Relaxed structures from a DFT study of the reaction Si-H* + Hf(NEtMe)4 → Si-Hf(NEtMe)3* + HNEtMe (ligand exchange on a hydrogen-ended surface) on Si0.5Ge0.5(100)-(2×1), with one H on each dimer atom

They can include metastable forms and reference structures, such as a clean host or a free molecule. Learned potentials proposed many of the starting structures, and made any amorphous part.

A slab (Ge28H24Si28), relaxed in r2SCAN+rVV10 with the first 32 atoms held:
80
Lattice="11.0667 0 0 0 11.0667 0 0 0 32.5" pbc="T T F"
H 3.598 0.842 6.015
H 9.121 0.841 6.005
H 4.704 1.916 6.021
H 10.257 1.954 6.036
H 0.807 3.582 6.037
H 6.372 3.599 6.017
H 1.93 4.685 6.029
H 7.483 4.721 6.046
H 9.133 6.326 6.044
H 3.584 6.371 6
H 4.724 7.489 6.036
H 10.237 7.505 6.044
H 0.831 9.102 6.049
H 6.342 9.119 6.042
H 1.928 10.234 6.017
H 7.467 10.225 6.018
Ge 2.767 0 6.959
Ge 8.3 0 6.959
Si 0 2.767 6.959
Ge 5.533 2.767 6.959
Ge 2.767 5.533 6.959
Si 8.3 5.533 6.959
Si 0 8.3 6.959
Si 5.533 8.3 6.959
Si 1.383 1.383 8.343
Ge 6.917 1.383 8.343
Si 4.15 4.15 8.343
Ge 9.683 4.15 8.343
Si 1.383 6.917 8.343
Si 6.917 6.917 8.343
Ge 4.15 9.683 8.343
Ge 9.683 9.683 8.343
Si 2.725 2.807 9.675
Si 0.05 5.512 9.703
Ge 5.533 5.534 9.721
Ge 2.754 8.278 9.741
Si 8.258 8.303 9.688
Si 5.549 11.047 9.714
Ge 11.064 0.046 9.76
Ge 8.333 2.74 9.786
Ge 4.118 1.384 10.985
Ge 9.665 6.9 10.985
Si 1.367 4.127 11.135
Si 6.934 4.163 11.059
Si 1.395 9.702 11.055
Si 9.715 1.398 11.23
Ge 4.163 6.92 11.221
Ge 6.906 9.666 11.17
Ge 5.536 2.775 12.363
Si 8.28 5.543 12.357
Ge 11.052 8.325 12.361
Si 2.768 11.056 12.355
Si 0.036 2.764 12.581
Ge 2.729 5.492 12.614
Si 5.537 8.306 12.642
Ge 8.34 11.059 12.636
Si 1.459 1.287 13.821
Si 6.99 6.838 13.844
Si 4.081 9.776 13.838
Ge 6.828 1.438 13.932
Ge 4.226 4.076 13.945
Ge 9.631 4.238 13.851
Ge 1.286 6.987 13.924
Si 9.781 9.607 13.911
Si 4.993 0.457 15.11
Ge 3.258 2.179 15.144
Si 6.064 5.076 15.112
Si 10.524 6.051 15.133
Ge 8.799 7.782 15.12
Ge 2.264 8.876 15.122
Si 0.51 10.591 15.07
Ge 7.776 3.324 15.159
H 5.345 0.044 16.501
H 5.719 5.487 16.505
H 10.864 5.654 16.53
H 8.374 8.153 16.549
H 0.165 11.002 16.463
H 2.832 2.521 16.58
H 8.184 2.983 16.602
H 2.662 8.535 16.567

A slab (C12Ge28H56HfN4Si28), relaxed in r2SCAN+rVV10 with the first 32 atoms held:
129
Lattice="11.0667 0 0 0 11.0667 0 0 0 32.5" pbc="T T F"
H 3.598 0.842 6.015
H 9.121 0.841 6.005
H 4.704 1.916 6.021
H 10.257 1.954 6.036
H 0.807 3.582 6.037
H 6.372 3.599 6.016
H 1.93 4.685 6.029
H 7.483 4.721 6.046
H 9.133 6.326 6.044
H 3.584 6.371 6
H 4.724 7.489 6.036
H 10.237 7.505 6.044
H 0.831 9.102 6.049
H 6.342 9.119 6.042
H 1.928 10.234 6.016
H 7.467 10.225 6.018
Ge 2.767 0 6.959
Ge 8.3 0 6.959
Si 0 2.767 6.959
Ge 5.533 2.767 6.959
Ge 2.767 5.533 6.959
Si 8.3 5.533 6.959
Si 0 8.3 6.959
Si 5.533 8.3 6.959
Si 1.383 1.383 8.343
Ge 6.917 1.383 8.343
Si 4.15 4.15 8.343
Ge 9.683 4.15 8.343
Si 1.383 6.917 8.343
Si 6.917 6.917 8.343
Ge 4.15 9.683 8.343
Ge 9.683 9.683 8.343
Si 2.724 2.805 9.675
Si 0.051 5.513 9.703
Ge 5.533 5.537 9.72
Ge 2.755 8.276 9.74
Si 8.257 8.303 9.689
Si 5.55 11.047 9.714
Ge -0.001 0.045 9.76
Ge 8.33 2.742 9.786
Ge 4.118 1.381 10.985
Ge 9.665 6.9 10.985
Si 1.367 4.128 11.135
Si 6.934 4.17 11.057
Si 1.397 9.697 11.053
Si 9.713 1.399 11.226
Ge 4.164 6.923 11.224
Ge 6.905 9.667 11.172
Ge 5.53 2.785 12.355
Si 8.283 5.545 12.359
Ge 11.05 8.325 12.36
Si 2.774 11.045 12.354
Si 0.032 2.764 12.576
Ge 2.729 5.493 12.613
Si 5.538 8.309 12.649
Ge 8.341 11.06 12.635
Si 1.454 1.278 13.802
Si 6.993 6.841 13.846
Ge 6.827 1.451 13.915
Ge 4.223 4.08 13.947
Ge 9.632 4.236 13.857
Ge 1.285 6.986 13.921
Si 9.781 9.608 13.914
Si 4.083 9.775 13.857
Si 4.998 0.482 15.1
Ge 3.241 2.174 15.122
Si 6.065 5.083 15.11
Si 10.529 6.048 15.136
Ge 8.805 7.781 15.125
Ge 2.257 8.868 15.128
Si 0.511 10.592 15.07
Ge 7.771 3.326 15.161
H 5.39 0.134 16.493
H 2.767 2.475 16.549
H 5.718 5.516 16.494
H 10.872 5.652 16.534
H 0.172 11.013 16.463
H 8.173 2.976 16.605
H 3.109 5.279 16.565
H 8.397 8.155 16.559
H 2.626 8.494 16.571
H 5.118 8.621 16.607
H 4.704 3.598 17.436
C 2.847 5.415 17.629
H 6.013 7.468 17.595
C 5.557 8.469 17.607
H 2.418 6.419 17.727
H 6.38 9.192 17.718
H 3.541 10.18 17.776
H 2.046 4.698 17.859
H 7.899 5.749 18.142
C 4.588 3.943 18.478
N 3.999 5.271 18.495
H 9.43 6.406 18.746
N 4.576 8.587 18.669
C 4.01 9.914 18.739
H 2.771 2.811 18.894
H 5.601 4.006 18.888
H 4.819 10.652 18.88
C 8.479 5.959 19.046
H 4.264 1.917 19.175
C 3.795 2.9 19.262
H 8.7 5.006 19.531
H 7.54 7.848 19.454
Hf 4.56 6.818 19.697
H 2.175 9.343 19.727
H 2.568 -0.001 19.851
C 2.99 10.059 19.85
C 7.704 6.897 19.971
H 0.697 7.308 20.125
H 3.751 3.171 20.32
N 6.419 6.371 20.403
H 1.995 5.234 20.514
H 3.446 9.882 20.826
H 8.323 7.131 20.852
H 7.06 4.438 21.047
C 0.711 6.848 21.115
H 10.882 6.229 21.215
N 3.21 6.763 21.216
C 1.972 6.004 21.29
C 6.538 5.333 21.413
H 5.546 5.012 21.747
H 0.651 7.645 21.859
H 1.923 5.475 22.256
H 7.083 5.694 22.298
H 4.462 8.029 22.335
C 3.49 7.528 22.417
H 2.744 8.31 22.613
H 3.533 6.88 23.306

A slab (C12Ge28H56HfN4Si28), relaxed in r2SCAN+rVV10 with the first 32 atoms held:
129
Lattice="11.0667 0 0 0 11.0667 0 0 0 32.5" pbc="T T F"
H 3.598 0.842 6.015
H 9.121 0.841 6.005
H 4.704 1.916 6.021
H 10.257 1.954 6.036
H 0.807 3.582 6.037
H 6.372 3.599 6.016
H 1.93 4.685 6.029
H 7.483 4.721 6.046
H 9.133 6.326 6.044
H 3.584 6.371 6
H 4.724 7.489 6.036
H 10.237 7.505 6.044
H 0.831 9.102 6.049
H 6.342 9.119 6.042
H 1.928 10.234 6.016
H 7.467 10.225 6.018
Ge 2.767 0 6.959
Ge 8.3 0 6.959
Si 0 2.767 6.959
Ge 5.533 2.767 6.959
Ge 2.767 5.533 6.959
Si 8.3 5.533 6.959
Si 0 8.3 6.959
Si 5.533 8.3 6.959
Si 1.383 1.383 8.343
Ge 6.917 1.383 8.343
Si 4.15 4.15 8.343
Ge 9.683 4.15 8.343
Si 1.383 6.917 8.343
Si 6.917 6.917 8.343
Ge 4.15 9.683 8.343
Ge 9.683 9.683 8.343
Si 2.724 2.808 9.676
Si 0.049 5.514 9.705
Ge 5.532 5.533 9.72
Ge 2.752 8.277 9.74
Si 8.26 8.302 9.689
Si 5.551 11.046 9.714
Ge 11.066 0.046 9.76
Ge 8.334 2.74 9.785
Ge 4.118 1.383 10.982
Ge 9.666 6.901 10.992
Si 1.366 4.129 11.139
Si 6.935 4.163 11.055
Si 1.395 9.7 11.054
Si 9.721 1.403 11.229
Ge 4.156 6.914 11.22
Ge 6.909 9.665 11.168
Ge 5.537 2.775 12.357
Si 8.278 5.539 12.357
Ge 11.056 8.327 12.369
Si 2.769 11.055 12.351
Si 0.038 2.768 12.588
Ge 2.723 5.492 12.624
Si 5.534 8.299 12.63
Ge 8.348 11.062 12.629
Si 1.466 1.286 13.821
Si 6.98 6.835 13.835
Si 4.083 9.767 13.825
Ge 6.837 1.438 13.918
Ge 4.226 4.07 13.944
Ge 9.632 4.245 13.861
Ge 1.278 6.986 13.944
Si 9.785 9.618 13.914
Si 5.013 0.44 15.089
Ge 3.284 2.155 15.131
Si 6.061 5.072 15.11
Si 10.503 6.065 15.148
Ge 8.778 7.796 15.103
Ge 2.273 8.877 15.126
Si 0.518 10.599 15.078
Ge 7.774 3.321 15.158
H 5.362 0.03 16.482
H 5.703 5.476 16.502
H 8.316 8.183 16.516
H 0.182 11.036 16.466
H 2.904 2.458 16.582
H 8.168 2.968 16.601
H 10.802 5.684 16.563
H 2.689 8.539 16.568
H 2.009 5.03 16.709
H 0.367 3.25 16.91
H 0.265 8.722 17.555
C 2.107 5.025 17.81
C 0.525 3.248 18.007
H 2.958 4.367 18.046
H 8.77 5.947 17.951
H 2.363 6.042 18.12
H 9.949 7.779 18.082
H 1.374 2.563 18.174
H 6.556 7.017 18.168
H 10.148 1.684 18.324
H 9.405 10.143 18.276
C 10.739 8.447 18.447
H 9.484 3.313 18.508
N 0.888 4.575 18.454
H 7.611 4.809 18.605
C 10.36 2.689 18.692
C 8.166 5.732 18.845
H 2.261 8.811 19.012
C 10.084 9.704 19.011
C 7.173 6.871 19.057
H 7.7 7.804 19.268
H 10.826 10.461 19.27
N 0.497 7.71 19.385
H 10.503 2.627 19.776
Hf 0.009 5.786 19.857
H 6.503 6.662 19.893
C 1.652 8.446 19.853
H 9.512 9.464 19.911
N 9.056 5.491 19.969
H 2.969 4.038 20.484
H 2.286 7.8 20.466
H 1.388 9.319 20.465
H 1.649 2.908 20.784
H 7.902 3.923 20.789
C 8.38 4.868 21.09
C 2.421 3.51 21.267
H 7.6 5.504 21.529
N 0.842 5.371 21.657
H 3.111 2.834 21.774
H 9.096 4.636 21.882
H 10.602 6.956 22.163
C 1.812 4.482 22.258
C 0.279 6.294 22.63
H 2.614 5.072 22.732
H 1.335 3.918 23.077
H 1.047 6.943 23.075
H 10.833 5.768 23.449

A slab (C12Ge28H56HfN4Si28), relaxed in r2SCAN+rVV10 with the first 32 atoms held:
129
Lattice="11.0667 0 0 0 11.0667 0 0 0 32.5" pbc="T T F"
H 3.598 0.842 6.015
H 9.121 0.841 6.005
H 4.704 1.916 6.021
H 10.257 1.954 6.036
H 0.807 3.582 6.037
H 6.372 3.599 6.016
H 1.93 4.685 6.029
H 7.483 4.721 6.046
H 9.133 6.326 6.044
H 3.584 6.371 6
H 4.724 7.489 6.036
H 10.237 7.505 6.044
H 0.831 9.102 6.049
H 6.342 9.119 6.042
H 1.928 10.234 6.016
H 7.467 10.225 6.018
Ge 2.767 0 6.959
Ge 8.3 0 6.959
Si 0 2.767 6.959
Ge 5.533 2.767 6.959
Ge 2.767 5.533 6.959
Si 8.3 5.533 6.959
Si 0 8.3 6.959
Si 5.533 8.3 6.959
Si 1.383 1.383 8.343
Ge 6.917 1.383 8.343
Si 4.15 4.15 8.343
Ge 9.683 4.15 8.343
Si 1.383 6.917 8.343
Si 6.917 6.917 8.343
Ge 4.15 9.683 8.343
Ge 9.683 9.683 8.343
Si 2.724 2.808 9.675
Si 0.052 5.512 9.705
Ge 5.532 5.534 9.72
Ge 2.754 8.277 9.74
Si 8.261 8.301 9.688
Si 5.55 11.047 9.716
Ge 11.065 0.046 9.76
Ge 8.332 2.742 9.786
Ge 4.118 1.388 10.984
Ge 9.667 6.899 10.99
Si 1.37 4.128 11.14
Si 6.932 4.164 11.059
Si 1.396 9.7 11.053
Si 9.718 1.402 11.227
Ge 4.158 6.915 11.222
Ge 6.909 9.663 11.167
Si 2.767 11.058 12.349
Ge 5.531 2.781 12.365
Si 8.278 5.543 12.357
Ge 11.06 8.321 12.366
Si 0.038 2.766 12.585
Ge 2.729 5.49 12.628
Si 5.537 8.299 12.633
Ge 8.346 11.06 12.626
Si 1.46 1.284 13.824
Si 6.983 6.833 13.843
Si 4.083 9.771 13.818
Ge 6.832 1.435 13.917
Ge 9.629 4.24 13.854
Ge 1.284 6.984 13.945
Si 9.787 9.614 13.904
Ge 4.232 4.079 13.964
Si 5.002 0.447 15.087
Ge 3.272 2.162 15.138
Si 6.07 5.079 15.136
Si 10.5 6.064 15.14
Ge 8.785 7.801 15.104
Ge 2.282 8.877 15.122
Si 0.517 10.587 15.077
Ge 7.777 3.312 15.155
H 5.336 0.038 16.482
H 5.728 5.518 16.526
H 10.799 5.675 16.547
H 8.358 8.2 16.523
H 0.17 10.998 16.471
H 2.871 2.454 16.591
H 8.205 2.919 16.579
H 2.732 8.551 16.554
H 2.184 5.836 16.943
H 3.436 4.73 17.482
H 1.167 3.668 17.551
H 7.799 4.901 17.793
C 2.571 5.304 17.83
H 6.998 10.289 17.888
H 5.673 3.456 17.966
H 5.622 8.293 18.04
H 1.595 7.734 18.243
C 1.502 4.341 18.344
H 7.748 7.307 18.474
H 4.639 9.662 18.539
H 0.623 4.877 18.707
C 7.622 5.191 18.843
N 3.015 6.268 18.819
H 9.3 6.547 18.826
C 5.502 9.042 18.841
C 6.748 9.925 18.886
C 5.665 3.819 19.008
N 6.209 5.159 19.135
C 8.24 6.552 19.088
C 1.994 7.25 19.148
H 1.893 3.736 19.166
H 4.618 3.779 19.346
H 7.603 9.373 19.278
H 8.146 4.428 19.446
H 6.588 10.797 19.523
H 6.221 3.089 19.617
H 1.14 6.82 19.69
H 2.415 8.038 19.782
Hf 4.742 6.371 19.9
H 8.141 6.852 20.133
N 5.213 8.345 20.087
H 4.225 9.994 20.973
C 4.992 9.236 21.206
H 2.158 5.579 21.352
H 5.898 9.779 21.504
H 6.946 5.222 21.75
N 4.21 5.759 21.779
H 4.646 8.667 22.07
C 2.852 5.445 22.182
H 6.659 6.913 22.193
H 2.765 4.402 22.524
C 6.568 5.878 22.537
C 5.127 5.545 22.884
H 2.518 6.084 23.014
H 5.067 4.5 23.232
H 7.209 5.762 23.412
H 4.81 6.162 23.742

A slab (C12Ge28H56HfN4Si28), relaxed in r2SCAN+rVV10 with the first 32 atoms held:
129
Lattice="11.0667 0 0 0 11.0667 0 0 0 32.5" pbc="T T F"
H 3.598 0.842 6.015
H 9.121 0.841 6.006
H 4.704 1.916 6.021
H 10.257 1.954 6.036
H 0.807 3.582 6.037
H 6.372 3.599 6.017
H 1.93 4.685 6.029
H 7.483 4.721 6.046
H 9.133 6.326 6.044
H 3.584 6.371 6
H 4.724 7.488 6.036
H 10.237 7.505 6.044
H 0.831 9.102 6.049
H 6.342 9.119 6.042
H 1.928 10.234 6.017
H 7.467 10.225 6.018
Ge 2.767 0 6.959
Ge 8.3 0 6.959
Si 0 2.767 6.959
Ge 5.533 2.767 6.959
Ge 2.767 5.533 6.959
Si 8.3 5.533 6.959
Si 0 8.3 6.959
Si 5.533 8.3 6.959
Si 1.383 1.383 8.343
Ge 6.917 1.383 8.343
Si 4.15 4.15 8.343
Ge 9.683 4.15 8.343
Si 1.383 6.917 8.343
Si 6.917 6.917 8.343
Ge 4.15 9.683 8.343
Ge 9.683 9.683 8.343
Si 2.722 2.809 9.673
Si 0.05 5.51 9.703
Ge 5.533 5.534 9.721
Ge 2.754 8.279 9.742
Si 8.261 8.301 9.688
Si 5.549 11.047 9.714
Ge 11.064 0.045 9.761
Ge 8.334 2.74 9.787
Ge 4.115 1.388 10.979
Ge 9.665 6.894 10.986
Si 1.364 4.125 11.138
Si 6.935 4.164 11.059
Si 1.395 9.703 11.057
Si 9.716 1.398 11.232
Ge 4.162 6.92 11.221
Ge 6.909 9.666 11.166
Si 2.763 0.001 12.352
Ge 5.536 2.773 12.357
Si 8.279 5.542 12.361
Ge 11.058 8.315 12.359
Si 0.035 2.762 12.59
Ge 2.727 5.492 12.613
Si 5.543 8.307 12.636
Ge 8.341 11.056 12.636
Si 1.456 1.287 13.839
Si 6.99 6.84 13.849
Si 4.088 9.787 13.815
Ge 6.827 1.437 13.929
Ge 4.226 4.076 13.935
Ge 9.63 4.238 13.858
Ge 1.29 6.981 13.935
Si 9.782 9.596 13.902
Si 4.993 0.458 15.107
Ge 3.266 2.186 15.145
Si 6.054 5.08 15.11
Si 10.525 6.045 15.143
Ge 8.803 7.779 15.127
Ge 2.287 8.882 15.102
Si 0.509 10.569 15.064
Ge 7.765 3.325 15.159
H 5.341 0.035 16.497
H 5.696 5.494 16.498
H 10.86 5.629 16.536
H 2.742 8.588 16.537
H 0.135 10.923 16.462
H 0.339 2.462 16.611
H 2.866 2.565 16.579
H 8.149 2.966 16.603
H 2.465 5.83 16.634
H 8.381 8.158 16.556
H 0.907 7.514 17.494
C 10.957 2.608 17.608
H 10.46 3.591 17.582
H 10.162 1.855 17.726
C 2.705 5.632 17.694
H 1.85 0.932 17.771
H 3.067 4.601 17.757
H 8.286 5.317 17.995
H 3.546 6.288 17.961
N 1.552 5.815 18.55
C 1.031 7.172 18.536
N 0.875 2.549 18.671
H 6.84 4.542 18.662
C 1.507 1.253 18.769
C 7.76 5.071 18.922
H 2.905 8.23 18.894
H 0.024 7.166 18.966
H 0.767 0.494 19.079
H 1.459 9.182 19.223
H 8.834 3.253 19.32
C 1.89 8.18 19.294
H 3.45 1.956 19.391
H 7.478 6.007 19.408
C 2.689 1.243 19.719
Hf 0.766 4.311 19.686
H 3.14 0.25 19.753
C 8.643 4.208 19.821
N 9.914 4.817 20.161
H 1.958 7.906 20.35
H 3.526 5.283 20.451
H 9.281 6.808 20.617
H 2.39 1.523 20.73
H 8.088 3.965 20.743
C 9.785 5.942 21.068
N 1.953 4.209 21.347
C 3.288 4.776 21.389
H 10.775 6.286 21.396
H 4.049 3.998 21.557
H 0.231 2.115 21.757
H 9.224 5.668 21.975
H 3.394 5.512 22.2
H 10.544 3.552 22.457
C 0.293 2.838 22.578
C 1.645 3.532 22.592
H 2.431 2.787 22.805
H 1.68 4.245 23.433
H 0.133 2.294 23.51

A slab (C9Ge28H47HfN3Si28), relaxed in r2SCAN+rVV10 with the first 32 atoms held:
116
Lattice="11.0667 0 0 0 11.0667 0 0 0 32.5" pbc="T T F"
H 3.598 0.842 6.015
H 9.121 0.841 6.005
H 4.704 1.916 6.021
H 10.257 1.954 6.036
H 0.807 3.582 6.037
H 6.372 3.599 6.017
H 1.93 4.685 6.029
H 7.483 4.721 6.046
H 9.133 6.326 6.044
H 3.584 6.371 6
H 4.724 7.489 6.036
H 10.237 7.505 6.044
H 0.831 9.102 6.049
H 6.342 9.119 6.042
H 1.928 10.234 6.017
H 7.467 10.225 6.018
Ge 2.767 0 6.959
Ge 8.3 0 6.959
Si 0 2.767 6.959
Ge 5.533 2.767 6.959
Ge 2.767 5.533 6.959
Si 8.3 5.533 6.959
Si 0 8.3 6.959
Si 5.533 8.3 6.959
Si 1.383 1.383 8.343
Ge 6.917 1.383 8.343
Si 4.15 4.15 8.343
Ge 9.683 4.15 8.343
Si 1.383 6.917 8.343
Si 6.917 6.917 8.343
Ge 4.15 9.683 8.343
Ge 9.683 9.683 8.343
Si 2.721 2.809 9.674
Si 0.05 5.51 9.701
Ge 5.534 5.533 9.726
Ge 2.756 8.279 9.74
Si 8.26 8.3 9.686
Si 5.548 11.047 9.712
Ge 11.064 0.048 9.764
Ge 8.334 2.741 9.786
Ge 4.114 1.384 10.979
Ge 9.666 6.895 10.983
Si 1.363 4.127 11.137
Si 6.943 4.165 11.063
Si 1.398 9.7 11.054
Si 9.716 1.406 11.235
Ge 4.159 6.92 11.226
Ge 6.905 9.665 11.161
Ge 5.537 2.771 12.351
Si 8.292 5.541 12.368
Ge 11.062 8.311 12.352
Si 2.766 11.06 12.354
Si 0.027 2.779 12.596
Ge 2.71 5.502 12.618
Si 5.543 8.307 12.638
Ge 8.34 11.053 12.625
Si 1.451 1.291 13.823
Si 7.002 6.844 13.842
Si 4.08 9.772 13.83
Ge 6.826 1.43 13.921
Ge 4.222 4.08 13.92
Ge 9.659 4.281 13.892
Ge 1.236 6.955 13.95
Si 9.781 9.591 13.883
Si 0.506 10.57 15.039
Si 4.993 0.453 15.102
Ge 3.267 2.182 15.121
Ge 7.768 3.327 15.132
Si 6.062 5.074 15.082
Ge 8.835 7.763 15.111
Ge 2.254 8.864 15.09
Si 10.57 6.005 15.33
H 5.338 0.049 16.5
H 5.73 5.461 16.485
H 8.338 8.262 16.48
H 0.163 10.917 16.451
H 2.856 2.556 16.554
H 8.082 2.999 16.605
H 2.627 8.611 16.56
H 0.367 2.05 16.857
H 2.686 5.101 16.866
H 3.555 6.633 16.945
H 10.239 3.31 17.038
C 10.912 2.647 17.62
C 3.058 5.872 17.559
H 9.349 1.182 17.869
Hf 0.319 5.383 17.935
H 7.567 6.22 17.973
H 3.822 5.39 18.186
H 9.665 7.575 18.234
N 0.798 3.485 18.334
N 1.977 6.441 18.355
C 10.055 1.737 18.489
H 2.252 1.973 18.568
H 7.259 7.828 18.645
H 3.076 8.173 18.729
C 7.733 6.864 18.84
H 10.672 1.008 19.019
C 1.772 2.783 19.133
C 9.225 7.042 19.092
H 9.489 2.314 19.223
N 9.945 5.789 19.275
C 2.467 7.441 19.281
H 0.704 8.681 19.293
H 2.551 3.477 19.458
H 7.236 6.414 19.701
H 1.327 2.337 20.032
H 3.149 6.97 20.008
H 9.38 7.693 19.967
C 1.348 8.159 20.006
H 8.539 4.671 20.412
C 9.559 5.07 20.472
H 10.236 4.232 20.637
H 0.731 7.455 20.568
H 1.753 8.896 20.701
H 9.603 5.726 21.354

A slab (C9Ge28H47HfN3Si28), relaxed in r2SCAN+rVV10 with the first 32 atoms held:
116
Lattice="11.0667 0 0 0 11.0667 0 0 0 32.5" pbc="T T F"
H 3.598 0.842 6.015
H 9.121 0.841 6.005
H 4.704 1.916 6.021
H 10.257 1.954 6.036
H 0.807 3.582 6.037
H 6.372 3.599 6.017
H 1.93 4.685 6.029
H 7.483 4.721 6.046
H 9.133 6.326 6.044
H 3.584 6.371 6
H 4.724 7.489 6.036
H 10.237 7.505 6.044
H 0.831 9.102 6.049
H 6.342 9.119 6.042
H 1.928 10.234 6.017
H 7.467 10.225 6.018
Ge 2.767 0 6.959
Ge 8.3 0 6.959
Si 0 2.767 6.959
Ge 5.533 2.767 6.959
Ge 2.767 5.533 6.959
Si 8.3 5.533 6.959
Si 0 8.3 6.959
Si 5.533 8.3 6.959
Si 1.383 1.383 8.343
Ge 6.917 1.383 8.343
Si 4.15 4.15 8.343
Ge 9.683 4.15 8.343
Si 1.383 6.917 8.343
Si 6.917 6.917 8.343
Ge 4.15 9.683 8.343
Ge 9.683 9.683 8.343
Si 2.719 2.81 9.671
Si 0.053 5.511 9.701
Ge 5.537 5.532 9.727
Ge 2.752 8.278 9.742
Si 8.261 8.299 9.685
Si 5.55 11.049 9.711
Ge 11.064 0.05 9.764
Ge 8.331 2.739 9.789
Ge 4.113 1.388 10.974
Ge 9.67 6.896 10.982
Si 1.364 4.126 11.138
Si 6.941 4.163 11.071
Si 1.393 9.7 11.056
Si 9.716 1.406 11.238
Ge 4.158 6.917 11.224
Ge 6.911 9.668 11.157
Si 2.773 11.057 12.345
Ge 5.518 2.781 12.36
Si 8.31 5.532 12.365
Ge 11.046 8.323 12.362
Si 0.031 2.776 12.599
Ge 2.711 5.498 12.62
Si 5.548 8.307 12.623
Ge 8.342 11.052 12.63
Si 1.459 1.283 13.81
Si 7.011 6.845 13.809
Si 4.09 9.771 13.819
Ge 6.815 1.43 13.906
Ge 9.668 4.272 13.913
Ge 1.233 6.957 13.934
Si 9.772 9.596 13.918
Ge 4.209 4.085 13.955
Si 0.526 10.571 15.042
Si 4.995 0.449 15.101
Ge 3.254 2.164 15.14
Ge 7.752 3.323 15.115
Si 6.078 5.095 15.066
Ge 8.82 7.744 15.12
Ge 2.27 8.852 15.074
Si 10.579 6.015 15.331
H 5.35 0.037 16.494
H 5.814 5.532 16.468
H 8.277 8.162 16.502
H 2.66 8.558 16.532
H 0.224 10.955 16.452
H 2.806 2.473 16.582
H 8.004 2.966 16.587
H 3.556 6.164 16.828
H 11.052 2.391 16.918
H 2.329 4.926 16.984
H 9.572 1.577 17.446
C 2.987 5.593 17.579
H 0.376 8.592 17.725
C 10.435 2.152 17.787
H 4.46 4.021 17.756
H 9.428 4.042 17.776
H 9.799 9.219 17.864
Hf 0.245 5.967 18.025
H 11.02 1.51 18.448
C 3.932 4.725 18.401
N 2.146 6.497 18.357
C 10.583 8.677 18.407
C 10.001 3.428 18.495
H 3.591 8.025 18.514
N 10.126 7.365 18.847
H 4.684 5.333 18.907
N 0.044 4.222 18.994
H 3.38 4.155 19.15
C 2.866 7.477 19.133
H 8.036 5.607 19.165
H 8.215 8.087 19.246
H 9.299 3.195 19.312
H 10.909 9.301 19.252
H 2.169 8.202 19.555
C 8.983 7.462 19.729
H 1.301 2.72 19.824
H 3.419 7.024 19.965
C 0.748 3.625 20.106
C 8.39 6.109 20.069
H 1.463 4.338 20.518
H 9.131 5.466 20.547
H 7.542 6.223 20.745
H 9.267 7.992 20.653
H 0.048 3.346 20.906

A slab (C9Ge28H47HfN3Si28), relaxed in r2SCAN+rVV10 with the first 32 atoms held:
116
Lattice="11.0667 0 0 0 11.0667 0 0 0 32.5" pbc="T T F"
H 3.598 0.842 6.015
H 9.121 0.841 6.005
H 4.704 1.916 6.021
H 10.257 1.954 6.036
H 0.807 3.582 6.037
H 6.372 3.599 6.017
H 1.93 4.685 6.029
H 7.483 4.721 6.046
H 9.133 6.326 6.044
H 3.584 6.371 6
H 4.724 7.489 6.036
H 10.237 7.505 6.044
H 0.831 9.102 6.049
H 6.342 9.119 6.042
H 1.928 10.234 6.017
H 7.467 10.225 6.018
Ge 2.767 0 6.959
Ge 8.3 0 6.959
Si 0 2.767 6.959
Ge 5.533 2.767 6.959
Ge 2.767 5.533 6.959
Si 8.3 5.533 6.959
Si 0 8.3 6.959
Si 5.533 8.3 6.959
Si 1.383 1.383 8.343
Ge 6.917 1.383 8.343
Si 4.15 4.15 8.343
Ge 9.683 4.15 8.343
Si 1.383 6.917 8.343
Si 6.917 6.917 8.343
Ge 4.15 9.683 8.343
Ge 9.683 9.683 8.343
Si 2.72 2.81 9.671
Si 0.054 5.511 9.7
Ge 5.536 5.532 9.727
Ge 2.753 8.277 9.742
Si 8.26 8.3 9.685
Si 5.55 11.049 9.712
Ge 11.064 0.049 9.763
Ge 8.331 2.739 9.788
Ge 4.114 1.388 10.976
Ge 9.671 6.898 10.98
Si 1.367 4.127 11.138
Si 6.94 4.162 11.069
Si 1.393 9.699 11.056
Si 9.715 1.403 11.237
Ge 4.158 6.917 11.225
Ge 6.909 9.667 11.158
Si 2.773 11.055 12.345
Ge 5.519 2.781 12.363
Si 8.309 5.534 12.359
Ge 11.048 8.323 12.364
Si 0.033 2.775 12.592
Ge 2.712 5.5 12.624
Si 5.546 8.307 12.627
Ge 8.341 11.05 12.631
Si 1.457 1.283 13.807
Si 7.014 6.845 13.81
Si 4.086 9.77 13.824
Ge 6.817 1.429 13.91
Ge 9.669 4.271 13.898
Ge 1.232 6.958 13.94
Si 9.771 9.594 13.919
Ge 4.212 4.086 13.96
Si 0.518 10.578 15.046
Si 4.993 0.45 15.104
Ge 3.251 2.165 15.139
Ge 7.764 3.321 15.11
Si 6.088 5.091 15.067
Ge 8.823 7.74 15.123
Ge 2.263 8.857 15.082
Si 10.576 6.004 15.326
H 5.345 0.04 16.498
H 5.836 5.533 16.469
H 8.286 8.153 16.509
H 2.652 8.567 16.542
H 0.205 10.973 16.453
H 2.792 2.468 16.579
H 8.046 2.975 16.579
H 3.591 6.152 16.792
H 2.349 4.927 16.909
H 10.842 2.28 17.097
C 3.011 5.571 17.525
H 4.47 3.982 17.679
H 0.189 8.624 17.665
H 9.358 1.577 17.758
H 9.363 4.072 17.932
C 10.265 2.128 18.013
Hf 0.277 5.922 18.014
H 9.634 9.157 18.104
C 3.936 4.671 18.335
N 2.174 6.462 18.321
H 3.598 8.006 18.498
C 10.528 8.649 18.489
H 10.857 1.502 18.684
C 9.938 3.469 18.659
H 4.683 5.258 18.872
N 10.228 7.3 18.942
H 3.366 4.084 19.057
N 0.047 4.225 19.058
C 2.892 7.43 19.114
H 10.97 9.276 19.274
H 9.27 3.323 19.523
H 2.188 8.13 19.565
H 8.344 7.802 19.692
H 1.275 2.711 19.909
H 3.464 6.962 19.925
C 9.232 7.228 19.995
H 8.917 6.185 20.093
C 0.774 3.652 20.169
H 1.536 4.352 20.513
H 0.099 3.444 21.011
C 9.729 7.73 21.348
H 10.012 8.782 21.307
H 10.6 7.154 21.666
H 8.95 7.626 22.106
